Relaxed structures from a DFT study of acetone adsorbed on α-cristobalite SiO2(101) with 2.4 OSiMe3 and 2.4 OH per nm²

They can include metastable forms and reference structures, such as a clean host or a free molecule. Learned potentials proposed many of the starting structures, and made any amorphous part.

A slab (C15H54O65Si36), relaxed in r2SCAN+rVV10 with the first 40 atoms held:
170
Lattice="12.8567 0 0 -2.0524 12.6918 0 0 0 33" pbc="T T F"
H 7.08 2.814 5
H 3.353 5.987 5
H -0.375 9.16 5
H 8.755 12.333 5
H 1.73 0.184 5.474
H 10.859 3.357 5.474
H 7.132 6.53 5.474
H 3.405 9.703 5.474
O 5.86 1.102 6.332
O 2.133 4.275 6.332
O 11.262 7.448 6.332
O 7.535 10.621 6.332
Si 6.589 2.542 6.355
Si 2.862 5.715 6.355
Si -0.866 8.888 6.355
Si 8.264 12.061 6.355
Si 2.254 0.294 6.843
O 9.267 0.518 6.773
Si 11.383 3.467 6.843
O 5.539 3.691 6.773
Si 7.656 6.64 6.843
O 1.812 6.864 6.773
Si 3.929 9.813 6.843
O 10.941 10.037 6.773
O 0 2.816 6.898
O 9.129 5.989 6.898
O 5.402 9.162 6.898
O 1.675 12.335 6.898
Si 5.232 0.017 7.345
O 2.383 1.84 7.29
Si 1.505 3.19 7.345
O 11.512 5.013 7.29
Si 10.634 6.363 7.345
O 7.785 8.186 7.29
Si 6.907 9.536 7.345
O 4.058 11.358 7.29
O 7.806 2.577 7.414
O 4.078 5.75 7.414
O 0.351 8.923 7.414
O 9.48 12.096 7.414
Si 9.103 1.724 7.831
Si 5.376 4.891 7.848
Si 1.65 8.067 7.844
O 10.412 2.671 7.866
O 6.682 5.842 7.866
O 2.956 9.017 7.866
Si 10.776 11.236 7.851
O -0.773 12.187 7.866
O 5.289 0.637 8.834
O 1.555 3.81 8.84
O 10.684 6.989 8.835
O 6.914 10.136 8.857
O 8.866 1.135 9.305
O 5.171 4.289 9.332
O 1.446 7.482 9.333
O 10.555 10.651 9.339
O 0.434 1.905 10.231
O 9.512 5.106 10.207
O 2.087 11.425 10.219
Si 4.809 0.203 10.308
Si 1.089 3.379 10.324
Si 10.202 6.566 10.316
O 5.818 8.254 10.298
Si 6.468 9.732 10.364
O 11.057 0.58 10.663
Si 9.572 1.196 10.748
O 3.693 1.249 10.824
O 7.323 3.744 10.79
Si 5.818 4.331 10.813
O 3.588 6.936 10.798
Si 2.095 7.54 10.81
O -0.149 10.117 10.763
Si -1.651 10.698 10.82
O -0.018 4.418 10.873
O 9.114 7.625 10.859
O 5.386 10.784 10.948
O 6.047 0.252 11.339
Si 12.524 0.912 11.258
O 9.683 2.714 11.308
Si 8.83 4.086 11.265
O 11.451 6.574 11.338
Si 5.082 7.254 11.338
Si 1.344 10.453 11.285
O 2.331 3.418 11.355
O 5.889 5.844 11.381
O 2.141 9.052 11.389
O 7.734 9.781 11.367
O -1.571 12.217 11.384
O 8.672 0.317 11.739
Si 3.581 2.508 11.833
O 4.919 3.415 11.792
Si -0.135 5.71 11.84
O 1.194 6.627 11.786
O 10.319 9.793 11.816
Si 8.98 8.885 11.868
Si 5.279 12.112 11.863
O 12.452 1.557 12.743
H 12.079 2.439 12.839
O 8.897 4.7 12.767
O 5.114 7.981 12.767
O 1.352 11.127 12.764
H 1.047 12.037 12.847
H 8.371 5.484 12.954
O 3.342 1.921 13.312
H 7.478 2.32 13.394
O -0.325 5.215 13.36
O 8.768 8.338 13.36
O 5.138 11.834 13.447
H 4.72 7.64 13.6
H -0.004 8.2 13.719
H 11.106 8.02 13.875
H 2.546 8.868 13.867
H 5.906 1.821 14.006
H 6.655 6.231 14.036
H 7.988 12.273 14.111
H 9.87 1.312 14.329
C 6.967 1.877 14.252
H 3.499 4.845 14.255
H 6.077 9.611 14.277
C -0.802 7.842 14.378
H 0.757 3.265 14.549
H 3.573 10.15 14.469
Si 7.681 0.203 14.646
C 9.548 0.343 14.718
H 4.988 4.046 14.751
Si -0.491 6.053 14.791
Si 8.028 8.155 14.829
C 2.869 9.367 14.778
Si 3.089 2.481 14.861
C 7.258 6.459 14.918
H 0.814 1.562 14.986
C 3.923 4.141 14.976
H 7.092 2.569 15.09
H 10.094 5.142 15.135
H 7.998 5.667 15.058
C 6.787 9.501 15.094
C 1.262 2.537 15.185
H 1.931 6.355 15.185
O 4.233 7.478 15.242
H 7.308 10.449 15.233
H -0.778 8.463 15.277
H 2.026 9.855 15.264
H 3.572 0.226 15.741
H 9.924 0.253 15.741
C 11.025 5.142 15.703
C 3.587 8.42 15.68
H 11.339 4.099 15.81
C 1.084 6.012 15.78
H 6.573 6.419 15.768
C 3.838 1.246 16.034
H 3.827 4.597 15.963
H 6.237 9.288 16.014
H 4.924 1.314 16.071
H 9.791 9.312 16.121
H 1.065 2.794 16.229
H 1.329 5.028 16.173
H 10.033 7.564 16.21
C 9.281 8.348 16.195
H 3.905 11.963 16.177
C 4.957 12.24 16.26
H 0.975 6.692 16.631
H 5.521 11.368 16.593
H 10.833 5.534 16.703
H 7.091 0.314 17.037
H 3.458 1.408 17.046
H 8.754 8.325 17.154
C 3.513 8.674 17.155
H 3.808 9.706 17.365
H 2.475 8.578 17.485
H 4.143 7.977 17.702

A slab (C15H54O65Si36), relaxed in r2SCAN+rVV10 with the first 40 atoms held:
170
Lattice="12.8567 0 0 -2.0524 12.6918 0 0 0 33" pbc="T T F"
H 7.08 2.814 5
H 3.353 5.987 5
H -0.375 9.16 5
H 8.755 12.333 5
H 1.73 0.184 5.474
H 10.859 3.357 5.474
H 7.132 6.53 5.474
H 3.405 9.703 5.474
O 5.86 1.102 6.332
O 2.133 4.275 6.332
O 11.262 7.448 6.332
O 7.535 10.621 6.332
Si 6.589 2.542 6.355
Si 2.862 5.715 6.355
Si -0.866 8.888 6.355
Si 8.264 12.061 6.355
Si 2.254 0.294 6.843
O 9.267 0.518 6.773
Si 11.383 3.467 6.843
O 5.539 3.691 6.773
Si 7.656 6.64 6.843
O 1.812 6.864 6.773
Si 3.929 9.813 6.843
O 10.941 10.037 6.773
O 0 2.816 6.898
O 9.129 5.989 6.898
O 5.402 9.162 6.898
O 1.675 12.335 6.898
Si 5.232 0.017 7.345
O 2.383 1.84 7.29
Si 1.505 3.19 7.345
O 11.512 5.013 7.29
Si 10.634 6.363 7.345
O 7.785 8.186 7.29
Si 6.907 9.536 7.345
O 4.058 11.358 7.29
O 7.806 2.577 7.414
O 4.078 5.75 7.414
O 0.351 8.923 7.414
O 9.48 12.096 7.414
Si 9.103 1.723 7.833
Si 5.376 4.892 7.846
Si 1.649 8.068 7.839
O 10.411 2.671 7.866
O 6.681 5.845 7.866
O 2.957 9.014 7.866
Si 10.78 11.234 7.856
O -0.776 12.193 7.865
O 5.267 0.634 8.836
O 1.539 3.807 8.845
O 10.673 7.002 8.83
O 6.926 10.156 8.845
O 8.872 1.129 9.308
O 5.181 4.3 9.333
O 1.426 7.472 9.319
O 10.616 10.627 9.347
O 9.573 5.09 10.215
O 2.092 11.43 10.245
Si 4.809 0.21 10.328
O 0.466 1.907 10.281
Si 1.114 3.385 10.345
Si 10.229 6.566 10.318
O 5.832 8.253 10.258
Si 6.479 9.732 10.339
O 11.079 0.586 10.653
Si 9.585 1.178 10.75
O 3.615 6.909 10.691
O 7.358 3.764 10.755
Si 5.853 4.341 10.802
Si 2.125 7.525 10.771
Si -1.614 10.681 10.842
O 3.724 1.274 10.864
O 0.002 4.407 10.926
O 9.128 7.597 10.894
O -0.111 10.095 10.884
O 5.38 10.754 10.94
O 6.093 0.267 11.306
Si 12.538 0.901 11.277
O 9.686 2.691 11.322
O 2.377 3.45 11.345
Si 8.861 4.078 11.261
O 11.501 6.604 11.307
Si 5.086 7.234 11.272
O 2.223 9.032 11.345
O 7.743 9.774 11.34
Si 1.411 10.442 11.339
O 5.928 5.859 11.372
O -1.569 12.202 11.389
O 8.707 0.269 11.739
O 4.969 3.436 11.793
Si -0.104 5.735 11.844
O 1.246 6.62 11.77
O 10.32 9.783 11.824
Si 5.291 12.097 11.845
Si 3.62 2.542 11.856
Si 8.977 8.88 11.871
O 1.541 11.205 12.739
O 12.444 1.51 12.782
O 8.912 4.692 12.762
O 5.038 7.836 12.781
H 12.082 2.395 12.888
H 8.407 5.494 12.929
H 4.619 8.694 12.907
O 3.391 2.061 13.37
O -0.315 5.331 13.389
O 8.704 8.373 13.368
O 5.124 11.736 13.404
H -0.144 8.433 13.515
H 7.63 2.176 13.551
H 1.296 10.895 13.638
H 11.022 8.04 13.845
H -0.675 12.316 13.882
H 5.957 1.787 13.955
H 3.774 5.056 14.126
H -1.606 10.85 14.119
H 9.879 0.496 14.245
H 6.328 9.887 14.249
C 6.984 1.749 14.323
H 6.737 6.098 14.278
C -0.828 8.011 14.257
H 0.894 3.584 14.453
H 5.191 4.142 14.641
H 2.134 6.815 14.632
C -1.177 11.714 14.641
Si 7.505 0.006 14.729
Si -0.277 6.304 14.743
Si 8.003 8.141 14.849
Si 3.196 2.746 14.867
C 4.144 4.351 14.875
H 8.298 5.639 15.005
C 7.484 6.364 15.033
C 9.343 0.024 15.071
H 0.889 1.948 15.098
H -0.795 8.661 15.133
C 6.507 9.218 15.09
H 10.867 12.281 15.092
H 7.06 2.401 15.199
C 1.372 2.924 15.179
H 5.611 8.61 15.225
H 7.709 11.719 15.216
O 0.895 10.747 15.29
C 1.448 6.482 15.414
H 10.433 5.431 15.606
C -0.183 11.208 15.639
H 4.109 4.85 15.846
H 1.846 5.566 15.847
H 3.435 11.854 15.861
H 3.585 0.565 15.976
H 9.547 0.608 15.974
C 11.457 5.486 15.981
H 6.992 6.255 16.005
H 9.609 9.623 15.987
H 6.635 9.834 15.982
C 4.482 11.978 16.142
C 3.88 1.599 16.163
H 4.967 1.624 16.209
H 1.181 3.317 16.18
H 11.793 4.465 16.171
H 1.446 7.252 16.191
H 10.111 7.939 16.191
C 9.25 8.603 16.159
H 4.862 10.996 16.424
H 11.446 6.019 16.935
H 4.521 12.621 17.024
H 3.498 1.886 17.147
H 8.766 8.582 17.139
C -0.554 11.266 17.089
H -1.496 10.733 17.248
H -0.738 12.307 17.369
H 0.233 10.843 17.709

A slab (C15H54O65Si36), relaxed in r2SCAN+rVV10 with the first 40 atoms held:
170
Lattice="12.8567 0 0 -2.0524 12.6918 0 0 0 33" pbc="T T F"
H 7.08 2.814 5
H 3.353 5.987 5
H -0.375 9.16 5
H 8.755 12.333 5
H 1.73 0.184 5.474
H 10.859 3.357 5.474
H 7.132 6.53 5.474
H 3.405 9.703 5.474
O 5.86 1.102 6.332
O 2.133 4.275 6.332
O 11.262 7.448 6.332
O 7.535 10.621 6.332
Si 6.589 2.542 6.355
Si 2.862 5.715 6.355
Si -0.866 8.888 6.355
Si 8.264 12.061 6.355
Si 2.254 0.294 6.843
O 9.267 0.518 6.773
Si 11.383 3.467 6.843
O 5.539 3.691 6.773
Si 7.656 6.64 6.843
O 1.812 6.864 6.773
Si 3.929 9.813 6.843
O 10.941 10.037 6.773
O 0 2.816 6.898
O 9.129 5.989 6.898
O 5.402 9.162 6.898
O 1.675 12.335 6.898
Si 5.232 0.017 7.345
O 2.383 1.84 7.29
Si 1.505 3.19 7.345
O 11.512 5.013 7.29
Si 10.634 6.363 7.345
O 7.785 8.186 7.29
Si 6.907 9.536 7.345
O 4.058 11.358 7.29
O 7.806 2.577 7.414
O 4.078 5.75 7.414
O 0.351 8.923 7.414
O 9.48 12.096 7.414
Si 9.106 1.719 7.845
Si 5.375 4.893 7.843
Si 1.647 8.07 7.833
O 10.409 2.674 7.866
O 6.682 5.842 7.866
O 2.958 9.014 7.865
Si 10.777 11.235 7.852
O -0.773 12.188 7.865
O 5.274 0.638 8.839
O 10.68 6.989 8.835
O 6.974 10.158 8.837
O 1.506 3.8 8.855
O 8.921 1.119 9.329
O 5.155 4.303 9.327
O 1.408 7.492 9.314
O 10.58 10.626 9.335
O 5.905 8.203 10.202
O 2.09 11.409 10.204
Si 4.825 0.18 10.32
O 0.472 1.9 10.306
O 9.644 5.054 10.256
Si 10.268 6.545 10.329
Si 6.523 9.693 10.312
Si 1.115 3.379 10.374
O 3.637 6.946 10.598
O 7.367 3.799 10.672
Si 2.146 7.537 10.743
O 11.092 0.588 10.787
Si 9.586 1.154 10.802
Si 5.854 4.335 10.781
O -0.118 10.067 10.781
Si -1.621 10.664 10.815
O 3.73 1.203 10.916
O 9.147 7.557 10.905
O 5.389 10.701 10.863
O 0.042 4.404 11.024
Si 5.097 7.237 11.221
O 6.095 0.193 11.316
Si 12.586 0.899 11.343
O 2.428 3.43 11.318
Si 8.844 4.074 11.269
O 11.547 6.613 11.306
O 2.227 9.041 11.347
O 7.759 9.74 11.344
Si 1.382 10.419 11.277
O 9.605 2.66 11.397
O 5.888 5.84 11.388
O -1.529 12.176 11.374
O 1.308 6.612 11.747
O 8.696 0.207 11.758
O 5.02 3.373 11.765
O 10.334 9.76 11.805
Si 5.3 12.003 11.819
Si 3.648 2.52 11.852
Si -0.061 5.765 11.888
Si 9.001 8.85 11.873
O 5 7.89 12.702
O -0.231 1.622 12.772
O 8.8 4.708 12.765
H 4.638 8.778 12.792
O 1.426 11.07 12.765
H 8.449 5.6 12.856
H 1.02 11.935 12.885
H -0.032 8.639 13.19
O 5.102 11.506 13.336
O 3.438 2.055 13.38
O 8.727 8.33 13.362
O -0.25 5.555 13.481
H 12.303 1.231 13.613
H 7.676 1.825 13.777
H 5.932 1.599 13.908
H 10.214 2.477 13.905
H 11.251 8.325 13.901
H 4.189 5.028 14.096
H 2.489 7.055 14.079
C -0.536 8.334 14.109
C 6.881 1.436 14.421
H 1.124 3.848 14.375
H 11.242 3.726 14.575
H 5.507 3.973 14.597
H 6.253 9.599 14.583
Si 0.101 6.684 14.671
C 10.531 2.932 14.841
C 4.489 4.286 14.839
Si 5.138 12.325 14.786
H 7.606 12.391 14.803
Si 3.343 2.812 14.86
H 5.831 7.929 14.932
H -0.338 9.111 14.851
H 7.556 5.844 15.032
H 9.316 5.94 15.047
C 1.929 6.831 14.989
Si 8.279 8.211 14.951
C 1.572 3.254 15.171
C 6.513 8.736 15.197
O 11.858 0.999 15.253
H 6.884 2.037 15.334
H 1.004 2.326 15.253
H 9.687 3.404 15.344
H 2.352 5.931 15.435
C 8.406 6.41 15.423
H 2.87 11.542 15.37
C 6.831 12.201 15.549
H 9.538 10.265 15.561
C 11.24 1.949 15.713
H 2.095 7.657 15.688
H 4.508 4.784 15.812
C 3.855 11.489 15.839
H 4.119 10.433 15.937
C 9.423 9.262 15.981
H 7.038 11.237 16.01
H 3.231 0.687 16.107
H 1.475 3.795 16.116
H 10.416 8.822 16.068
H 4.873 1.33 16.178
C 3.821 1.603 16.19
H 11.057 6.003 16.154
C -0.719 6.109 16.245
H 6.346 8.999 16.245
H 8.987 0.271 16.328
H 8.393 6.305 16.512
H -0.307 5.148 16.558
H 3.784 11.914 16.842
H -0.52 6.828 17.045
H 9.017 9.372 16.991
H 3.6 2.044 17.166
C 11.204 2.187 17.194
H 11.547 3.203 17.407
H 10.171 2.134 17.549
H 11.818 1.46 17.72

A slab (C15H54O65Si36), relaxed in r2SCAN+rVV10 with the first 40 atoms held:
170
Lattice="12.8567 0 0 -2.0524 12.6918 0 0 0 33" pbc="T T F"
H 7.08 2.814 5
H 3.353 5.987 5
H -0.375 9.16 5
H 8.755 12.333 5
H 1.73 0.184 5.474
H 10.859 3.357 5.474
H 7.132 6.53 5.474
H 3.405 9.703 5.474
O 5.86 1.102 6.332
O 2.133 4.275 6.332
O 11.262 7.448 6.332
O 7.535 10.621 6.332
Si 6.589 2.542 6.355
Si 2.862 5.715 6.355
Si -0.866 8.888 6.355
Si 8.264 12.061 6.355
Si 2.254 0.294 6.843
O 9.267 0.518 6.773
Si 11.383 3.467 6.843
O 5.539 3.691 6.773
Si 7.656 6.64 6.843
O 1.812 6.864 6.773
Si 3.929 9.813 6.843
O 10.941 10.037 6.773
O 0 2.816 6.898
O 9.129 5.989 6.898
O 5.402 9.162 6.898
O 1.675 12.335 6.898
Si 5.232 0.017 7.345
O 2.383 1.84 7.29
Si 1.505 3.19 7.345
O 11.512 5.013 7.29
Si 10.634 6.363 7.345
O 7.785 8.186 7.29
Si 6.907 9.536 7.345
O 4.058 11.358 7.29
O 7.806 2.577 7.414
O 4.078 5.75 7.414
O 0.351 8.923 7.414
O 9.48 12.096 7.414
Si 9.103 1.722 7.835
Si 5.376 4.891 7.847
Si 1.649 8.069 7.838
O 10.41 2.67 7.866
O 6.682 5.844 7.866
O 2.957 9.015 7.865
Si 10.779 11.235 7.854
O -0.774 12.191 7.865
O 5.286 0.634 8.837
O 1.522 3.806 8.849
O 10.673 6.998 8.83
O 6.941 10.147 8.847
O 8.876 1.12 9.31
O 5.175 4.292 9.332
O 1.429 7.481 9.32
O 10.597 10.641 9.347
O 9.636 5.051 10.227
O 2.158 11.378 10.221
Si 4.863 0.163 10.32
O 0.509 1.87 10.277
Si 10.272 6.537 10.324
O 5.921 8.197 10.261
Si 6.534 9.69 10.342
Si 1.14 3.356 10.355
O 11.102 0.58 10.63
O 3.655 6.939 10.636
Si 9.6 1.149 10.748
O 7.384 3.765 10.699
Si 5.869 4.308 10.791
Si 2.153 7.509 10.761
O -0.091 10.116 10.791
Si -1.605 10.67 10.829
O 3.748 1.172 10.903
O 9.166 7.543 10.931
O 0.038 4.341 11.015
O 5.415 10.686 10.951
O 6.14 0.208 11.304
Si 12.554 0.885 11.273
O 9.677 2.654 11.341
O 2.442 3.402 11.309
Si 8.876 4.054 11.254
O 11.573 6.581 11.272
Si 5.117 7.212 11.266
O 7.807 9.748 11.327
Si 1.418 10.413 11.298
O 5.91 5.811 11.399
O 2.212 9.006 11.376
O -1.561 12.181 11.415
O 8.75 0.207 11.733
O 1.32 6.552 11.744
Si 3.659 2.483 11.846
O 5.025 3.346 11.77
O 10.374 9.738 11.811
Si -0.058 5.716 11.87
Si 9.026 8.846 11.886
Si 5.338 12.032 11.851
O 12.443 1.518 12.766
O 8.889 4.657 12.758
O 5.042 7.82 12.768
O 1.485 11.055 12.785
H 12.075 2.403 12.851
H 8.444 5.494 12.918
H 4.645 8.688 12.893
H 1.169 11.953 12.922
O 3.409 1.983 13.353
O -0.281 5.415 13.433
O 8.743 8.359 13.382
H 0.047 8.495 13.363
O 5.16 11.658 13.402
H 7.699 2.089 13.669
H 11.231 8.231 13.857
H 6.004 1.699 13.967
H -0.977 10.898 14.109
H 3.971 4.945 14.179
C -0.59 8.164 14.189
H 9.899 0.246 14.322
C 7.009 1.641 14.389
H 1.034 3.74 14.373
H 2.341 6.802 14.416
H 6.382 9.819 14.401
H -0.895 12.656 14.352
H 6.993 5.995 14.518
H 10.419 11.865 14.498
H 5.321 3.938 14.702
Si -0.09 6.463 14.73
C -1.371 11.728 14.69
Si 5.444 12.575 14.77
Si 3.22 2.671 14.862
C 4.283 4.201 14.916
Si 8.147 8.14 14.913
H 0.829 2.104 14.978
H -0.437 8.872 15.008
C 1.412 3.019 15.099
H 8.656 5.668 15.052
H 5.699 8.372 15.132
C 7.799 6.33 15.179
C 6.548 9.056 15.161
C 7.269 12.567 15.174
H 7.037 2.262 15.289
C 1.69 6.564 15.261
H 7.643 11.578 15.439
H 2.057 5.653 15.73
H 10.659 5.758 15.829
H 3.374 11.729 15.804
H 4.253 4.68 15.898
H 9.596 9.848 15.931
H 3.336 0.443 15.957
H 9.514 0.545 16.017
H 1.786 7.379 15.985
C 3.76 1.434 16.137
H 1.221 3.414 16.1
C 11.716 5.772 16.1
H 10.35 8.268 16.104
C 9.396 8.791 16.128
H 6.556 9.547 16.136
C 4.417 11.812 16.115
H 4.843 1.328 16.173
H 7.433 6.197 16.202
C -1.084 11.537 16.154
H 12.013 4.745 16.325
H 4.767 10.806 16.346
O -0.278 10.723 16.553
H 0.359 0.786 16.83
H 11.823 6.362 17.013
H 9.942 12.237 17.009
H 4.448 12.398 17.036
H 3.427 1.755 17.128
H 8.995 8.717 17.142
C -1.842 12.429 17.103
H -1.52 12.257 18.127

A slab (C15H54O65Si36), relaxed in r2SCAN+rVV10 with the first 40 atoms held:
170
Lattice="12.8567 0 0 -2.0524 12.6918 0 0 0 33" pbc="T T F"
H 7.08 2.814 5
H 3.353 5.987 5
H -0.375 9.16 5
H 8.755 12.333 5
H 1.73 0.184 5.474
H 10.859 3.357 5.474
H 7.132 6.53 5.474
H 3.405 9.703 5.474
O 5.86 1.102 6.332
O 2.133 4.275 6.332
O 11.262 7.448 6.332
O 7.535 10.621 6.332
Si 6.589 2.542 6.355
Si 2.862 5.715 6.355
Si -0.866 8.888 6.355
Si 8.264 12.061 6.355
Si 2.254 0.294 6.843
O 9.267 0.518 6.773
Si 11.383 3.467 6.843
O 5.539 3.691 6.773
Si 7.656 6.64 6.843
O 1.812 6.864 6.773
Si 3.929 9.813 6.843
O 10.941 10.037 6.773
O 0 2.816 6.898
O 9.129 5.989 6.898
O 5.402 9.162 6.898
O 1.675 12.335 6.898
Si 5.232 0.017 7.345
O 2.383 1.84 7.29
Si 1.505 3.19 7.345
O 11.512 5.013 7.29
Si 10.634 6.363 7.345
O 7.785 8.186 7.29
Si 6.907 9.536 7.345
O 4.058 11.358 7.29
O 7.806 2.577 7.414
O 4.078 5.75 7.414
O 0.351 8.923 7.414
O 9.48 12.096 7.414
Si 9.104 1.723 7.832
Si 5.376 4.891 7.848
Si 1.648 8.069 7.84
O 10.41 2.672 7.867
O 6.681 5.845 7.866
O 2.957 9.015 7.865
Si 10.777 11.234 7.856
O -0.773 12.188 7.865
O 5.273 0.627 8.841
O 1.537 3.821 8.839
O 10.67 7 8.829
O 6.944 10.142 8.849
O 8.878 1.118 9.305
O 5.179 4.293 9.335
O 1.424 7.491 9.326
O 10.581 10.648 9.349
O 0.441 1.899 10.205
O 9.527 5.114 10.22
Si 4.809 0.195 10.324
Si 1.089 3.377 10.327
Si 10.211 6.578 10.317
O 5.833 8.255 10.283
Si 6.488 9.732 10.344
O 2.087 11.415 10.25
O 11.068 0.574 10.689
O 3.604 6.937 10.702
Si 9.58 1.187 10.75
O 7.337 3.753 10.788
Si 5.83 4.33 10.814
Si 2.108 7.53 10.785
O -0.138 10.102 10.82
Si -1.641 10.693 10.84
O 3.701 1.235 10.866
O -0.019 4.393 10.928
O 9.126 7.63 10.878
O 5.39 10.782 10.896
O 6.064 0.25 11.336
Si 12.546 0.915 11.253
O 9.693 2.708 11.292
O 2.346 3.414 11.338
Si 8.846 4.084 11.268
O 11.486 6.596 11.303
Si 5.078 7.238 11.292
Si 1.365 10.43 11.321
O 5.895 5.847 11.383
O 2.181 9.034 11.386
O 7.73 9.781 11.372
O -1.553 12.218 11.389
O 8.675 0.313 11.749
Si 3.589 2.514 11.849
O 4.934 3.412 11.79
Si -0.123 5.726 11.845
O 1.233 6.6 11.761
O 10.306 9.804 11.834
Si 5.291 12.093 11.842
Si 8.974 8.887 11.892
O 12.521 1.593 12.724
H 12.098 2.452 12.822
O 8.926 4.664 12.779
O 5.033 7.821 12.805
O 1.415 11.071 12.812
H 1.072 11.963 12.935
H 8.43 5.46 12.992
H 4.658 8.694 12.957
O 3.346 1.978 13.347
O -0.335 5.333 13.389
O 8.717 8.336 13.373
O 5.141 11.664 13.38
H 8.213 12.072 13.378
H -0.084 8.412 13.54
H 7.46 2.017 13.66
H 11.07 8.097 13.878
H 5.779 1.611 13.978
H 9.689 1.789 13.95
H 3.757 4.944 14.19
H 6.72 6.07 14.179
H 6.344 9.809 14.212
H 9.741 12.304 14.237
C -0.782 8.023 14.288
C 6.786 1.578 14.399
H 0.827 3.541 14.411
C 8.7 11.999 14.352
H 5.146 3.992 14.711
H 2.132 6.756 14.689
H 8.674 10.958 14.673
Si -0.293 6.292 14.76
Si 5.199 12.517 14.81
Si 3.107 2.636 14.863
C 4.098 4.212 14.927
Si 8.005 8.085 14.854
C 10.072 1.652 14.962
H 0.79 1.886 15.017
H 11.098 2.025 14.988
H 8.216 5.57 15.015
C 7.423 6.318 14.98
C 1.282 2.855 15.126
C 6.539 9.199 15.093
H -0.722 8.688 15.153
H 6.811 2.22 15.283
H 5.646 8.605 15.295
C 10.05 0.187 15.379
C 1.432 6.398 15.448
H 3.036 11.559 15.476
O 6.646 12.415 15.545
H 9.472 2.255 15.647
H 10.408 5.379 15.559
H 1.803 5.452 15.835
H 4.05 4.689 15.909
H 6.86 6.225 15.914
H 6.695 9.888 15.924
C 4.024 11.634 15.933
H 3.24 0.444 16
C 11.422 5.443 15.959
H 1.085 3.224 16.136
H 11.769 4.421 16.127
H 9.682 9.434 16.091
H 4.392 10.621 16.102
H 4.763 1.315 16.188
C 3.682 1.431 16.153
H 10.078 7.719 16.196
C 9.257 8.433 16.188
H 1.441 7.122 16.267
C 10.702 0.023 16.747
H 11.754 0.315 16.705
H 11.381 5.946 16.927
H 3.923 12.121 16.904
H 3.353 1.783 17.135
H 8.588 11.675 17.07
H 8.756 8.379 17.16
H 10.195 0.645 17.486
